Relaxed structures: CH on MoSTe

In the stack, the two sheets are strained by up to about 3% to share a cell.

The stack (C14H14Mo4S4Te4), relaxed in r2SCAN+rVV10:
40
Lattice="6.6946 0 0 -3.3473 5.7977 0 0 0 23.0711" pbc="T T F"
S 0 1.933 6.998
S 3.347 1.933 6.998
S -1.674 4.831 6.998
S 1.674 4.831 6.998
Mo 0 0 8.468
Mo 3.347 0 8.468
Mo -1.674 2.899 8.468
Mo 1.674 2.899 8.468
Te 0 1.933 10.361
Te 3.347 1.932 10.36
Te -1.674 4.831 10.361
Te 1.674 4.831 10.361
H 1.745 0.446 13.398
H -0.647 1.274 13.399
H 3.658 2.103 13.4
H 1.267 2.931 13.398
H -1.124 3.759 13.398
H 3.179 4.587 13.398
H 0.788 5.416 13.399
C 1.745 0.446 14.506
C -0.647 1.274 14.506
C 3.658 2.103 14.507
C 1.267 2.931 14.506
C -1.125 3.759 14.506
C 3.179 4.587 14.506
C 0.788 5.416 14.506
C 0.31 0.17 14.966
C 4.614 0.998 14.966
C 2.223 1.827 14.965
C -0.168 2.655 14.965
C 4.136 3.483 14.966
C 1.745 4.311 14.965
C -0.646 5.139 14.965
H 0.31 0.17 16.071
H 4.614 0.998 16.072
H 2.223 1.827 16.071
H -0.168 2.655 16.071
H 4.136 3.483 16.072
H 1.745 4.311 16.071
H -0.646 5.14 16.071
